Relaxed structures: Fm-3m LiCl(100) on Fd-3m Ca2Ta2O7(110)

6 cells of LiCl(100) on 1 of Ca2Ta2O7(110), with [011] along [1-10]; the film is strained by +2.4% and −3.4% in the plane and +0.4% along its normal. The learned potential PET-MAD placed the film on the substrate, for up to three pairs of terminations. DFT then relaxed up to 6 Å on each side of the interface, with the rest of the substrate held and the rest of the film rigid, and the same atoms of each slab alone.

The interface (20 Ca, 48 Cl, 48 Li, 70 O and 20 Ta atoms), relaxed in r2SCAN+rVV10:
206
Lattice="7.3624 0 0 0 10.412 0 0 0 53.76" pbc="T T F"
O 1.496 2.85 7.413
O 5.858 2.854 7.416
Ta 7.36 3.796 7.911
Ca 3.674 3.957 7.921
O 1.374 5.404 8.17
O 5.997 5.409 8.17
O 3.683 6.171 9.33
Ca 1.878 1.303 9.534
Ca 5.479 1.301 9.536
O 0.001 7.269 9.638
O 3.678 2.781 9.68
O 7.361 3.283 9.712
Ta 1.757 6.418 9.725
Ta 5.605 6.418 9.725
O 3.68 10.106 9.669
O 7.361 0.306 9.864
O 2.258 7.916 10.88
O 5.108 7.92 10.881
O 1.47 5.216 11.109
O 5.891 5.217 11.11
Ta 3.681 9.238 11.287
Ca 0 9.182 11.419
Ta 0 3.818 11.585
Ca 3.681 3.782 11.642
O 2.255 0.044 11.947
O 5.104 0.046 11.949
O 1.455 2.666 11.931
O 5.905 2.667 11.93
O 0 0.595 13.343
Ta 1.841 1.302 13.343
Ta 5.522 1.302 13.343
O 3.681 2.008 13.343
O 0 4.611 13.343
O 3.681 5.206 13.343
Ca 1.841 6.508 13.343
Ca 5.522 6.508 13.343
O 0 7.809 13.343
O 3.681 8.404 13.343
O 2.261 0 14.763
O 5.101 0 14.763
O 1.42 2.603 14.763
O 5.943 2.603 14.763
Ta 0 3.905 15.184
Ca 3.681 3.905 15.184
Ca 0 9.111 15.184
Ta 3.681 9.111 15.184
O 1.42 5.206 15.604
O 5.943 5.206 15.604
O 2.261 7.809 15.604
O 5.101 7.809 15.604
O 0 0 17.024
Ca 1.841 1.302 17.024
Ca 5.522 1.302 17.024
O 3.681 2.603 17.024
O 0 3.198 17.024
O 3.681 5.801 17.024
Ta 1.841 6.508 17.024
Ta 5.522 6.508 17.024
O 0 7.214 17.024
O 3.681 9.817 17.024
O 1.42 5.206 18.444
O 5.943 5.206 18.444
O 2.261 7.809 18.444
O 5.101 7.809 18.444
Ta 0 3.905 18.865
Ca 3.681 3.905 18.865
Ca 0 9.111 18.865
Ta 3.681 9.111 18.865
O 2.261 0 19.286
O 5.101 0 19.286
O 1.42 2.603 19.286
O 5.943 2.603 19.286
O 0 0.63 20.682
Ta 1.852 1.253 20.683
Ta 5.51 1.253 20.684
O 3.68 2.031 20.681
O 7.356 4.682 20.7
O 3.682 5.271 20.657
Ca 5.475 6.644 20.653
Ca 1.892 6.651 20.662
O 7.362 7.867 20.747
O 3.683 8.464 20.718
O 2.252 0.037 22.112
O 5.11 0.033 22.109
O 1.432 2.654 22.088
O 5.924 2.655 22.087
Ca 3.68 3.821 22.336
Ta 7.36 3.825 22.43
Ca 7.36 9.19 22.676
Ta 3.68 9.267 22.817
O 1.486 5.242 22.909
O 5.874 5.241 22.928
O 2.263 7.933 23.177
O 5.102 7.936 23.2
O 7.357 0.335 24.174
O 3.675 2.775 24.258
O 7.355 3.432 24.326
Ta 1.761 6.417 24.297
Ta 5.604 6.425 24.309
O 0.003 7.25 24.4
O 3.679 10.128 24.417
Ca 1.872 1.34 24.475
Ca 5.488 1.353 24.489
O 3.681 6.111 24.634
O 1.412 5.389 25.874
O 5.935 5.458 25.948
Ca 3.658 4.026 25.969
Ta 0.016 3.815 26.188
O 1.497 2.752 26.513
O 5.862 2.788 26.508
Li 5.637 6.131 27.858
Cl 3.736 7.727 28.068
Cl 3.698 0.74 28.316
Li 5.537 2.33 28.348
Cl 0.054 7.774 28.303
Li 1.848 2.323 28.362
Li 1.899 6.119 28.439
Cl 0.012 0.714 28.528
Li 1.865 9.456 28.548
Cl 3.702 4.324 28.612
Cl 0.012 4.442 28.633
Li 5.555 9.439 28.568
Li 0.03 0.802 30.984
Li 3.695 0.815 30.973
Cl 1.859 2.529 31.007
Cl 5.542 2.515 31.01
Cl 1.874 6.036 31.012
Li 0.001 7.703 30.95
Cl 1.901 9.443 30.992
Cl 5.516 9.446 31
Li 3.734 4.281 31.058
Li 7.355 4.269 31.145
Cl 5.549 6.021 31.066
Li 3.737 7.692 31.065
Cl 0.024 0.795 33.57
Cl 3.705 0.795 33.57
Li 1.864 2.531 33.57
Li 5.546 2.531 33.57
Cl 0.024 4.266 33.57
Cl 3.705 4.266 33.57
Li 1.864 6.001 33.57
Li 5.546 6.001 33.57
Cl 0.024 7.737 33.57
Cl 3.705 7.737 33.57
Li 1.864 9.472 33.57
Li 5.546 9.472 33.57
Li 0.024 0.795 36.123
Li 3.705 0.795 36.123
Cl 1.864 2.531 36.123
Cl 5.546 2.531 36.123
Li 0.024 4.266 36.123
Li 3.705 4.266 36.123
Cl 1.864 6.001 36.123
Cl 5.546 6.001 36.123
Li 0.024 7.737 36.123
Li 3.705 7.737 36.123
Cl 1.864 9.472 36.123
Cl 5.546 9.472 36.123
Cl 0.024 0.795 38.675
Cl 3.705 0.795 38.675
Li 1.864 2.531 38.675
Li 5.546 2.531 38.675
Cl 0.024 4.266 38.675
Cl 3.705 4.266 38.675
Li 1.864 6.001 38.675
Li 5.546 6.001 38.675
Cl 0.024 7.737 38.675
Cl 3.705 7.737 38.675
Li 1.864 9.472 38.675
Li 5.546 9.472 38.675
Li 0.024 0.795 41.228
Li 3.705 0.795 41.228
Cl 1.864 2.531 41.228
Cl 5.546 2.531 41.228
Li 0.024 4.266 41.228
Li 3.705 4.266 41.228
Cl 1.864 6.001 41.228
Cl 5.546 6.001 41.228
Li 0.024 7.737 41.228
Li 3.705 7.737 41.228
Cl 1.864 9.472 41.228
Cl 5.546 9.472 41.228
Cl 0.023 0.793 43.753
Cl 3.704 0.793 43.753
Li 1.872 2.536 43.82
Li 5.553 2.536 43.82
Cl 0.023 4.264 43.753
Cl 3.704 4.264 43.753
Li 1.872 6.007 43.82
Li 5.553 6.007 43.82
Cl 0.023 7.735 43.753
Cl 3.704 7.735 43.753
Li 1.872 9.478 43.82
Li 5.553 9.478 43.82
Li 0.026 0.797 46.188
Li 3.707 0.797 46.188
Li 0.026 4.267 46.188
Li 3.707 4.267 46.188
Li 0.026 7.738 46.188
Li 3.707 7.738 46.188
Cl 1.867 2.527 46.364
Cl 5.548 2.527 46.364
Cl 1.867 5.998 46.364
Cl 5.548 5.998 46.364
Cl 1.867 9.469 46.364
Cl 5.548 9.469 46.364

The strained slab of Fm-3m LiCl(100) alone (48 Cl and 48 Li atoms), relaxed in r2SCAN+rVV10:
96
Lattice="7.3624 0 0 0 10.412 0 0 0 32" pbc="T T F"
Cl 0.011 0.816 7.035
Cl 3.694 0.818 7.038
Cl 0.014 4.287 7.036
Cl 3.695 4.289 7.037
Cl 0.022 7.76 7.037
Cl 3.702 7.759 7.038
Li 5.531 2.547 7.216
Li 1.853 2.553 7.216
Li 1.858 6.029 7.22
Li 5.545 6.024 7.221
Li 1.853 9.491 7.222
Li 5.534 9.498 7.222
Li 0.014 0.82 9.564
Li 3.692 0.82 9.577
Cl 1.855 2.554 9.641
Cl 5.537 2.555 9.642
Li 0.014 4.292 9.566
Li 3.695 4.293 9.551
Cl 1.858 6.024 9.645
Cl 5.539 6.026 9.645
Li 0.015 7.761 9.571
Li 3.697 7.763 9.572
Cl 1.857 9.496 9.648
Cl 5.539 9.496 9.648
Cl 0.015 0.821 12.17
Cl 3.696 0.821 12.17
Li 1.856 2.556 12.17
Li 5.537 2.556 12.17
Cl 0.015 4.292 12.17
Cl 3.696 4.292 12.17
Li 1.856 6.027 12.17
Li 5.537 6.027 12.17
Cl 0.015 7.762 12.17
Cl 3.696 7.762 12.17
Li 1.856 9.498 12.17
Li 5.537 9.498 12.17
Li 0.015 0.821 14.723
Li 3.696 0.821 14.723
Cl 1.856 2.556 14.723
Cl 5.537 2.556 14.723
Li 0.015 4.292 14.723
Li 3.696 4.292 14.723
Cl 1.856 6.027 14.723
Cl 5.537 6.027 14.723
Li 0.015 7.762 14.723
Li 3.696 7.762 14.723
Cl 1.856 9.498 14.723
Cl 5.537 9.498 14.723
Cl 0.015 0.821 17.276
Cl 3.696 0.821 17.276
Li 1.856 2.556 17.276
Li 5.537 2.556 17.276
Cl 0.015 4.292 17.276
Cl 3.696 4.292 17.276
Li 1.856 6.027 17.276
Li 5.537 6.027 17.276
Cl 0.015 7.762 17.276
Cl 3.696 7.762 17.276
Li 1.856 9.498 17.276
Li 5.537 9.498 17.276
Li 0.015 0.821 19.829
Li 3.696 0.821 19.829
Cl 1.856 2.556 19.829
Cl 5.537 2.556 19.829
Li 0.015 4.292 19.829
Li 3.696 4.292 19.829
Cl 1.856 6.027 19.829
Cl 5.537 6.027 19.829
Li 0.015 7.762 19.829
Li 3.696 7.762 19.829
Cl 1.856 9.498 19.829
Cl 5.537 9.498 19.829
Cl 0.015 0.819 22.353
Cl 3.696 0.819 22.353
Li 1.864 2.562 22.42
Li 5.545 2.562 22.42
Cl 0.015 4.29 22.353
Cl 3.696 4.29 22.353
Li 1.864 6.033 22.42
Li 5.545 6.033 22.42
Cl 0.015 7.76 22.353
Cl 3.696 7.76 22.353
Li 1.864 9.503 22.42
Li 5.545 9.503 22.42
Li 0.017 0.822 24.789
Li 3.699 0.822 24.789
Li 0.017 4.293 24.789
Li 3.699 4.293 24.789
Li 0.017 7.764 24.789
Li 3.699 7.764 24.789
Cl 1.858 2.553 24.965
Cl 5.54 2.553 24.965
Cl 1.858 6.024 24.965
Cl 5.54 6.024 24.965
Cl 1.858 9.494 24.965
Cl 5.54 9.494 24.965
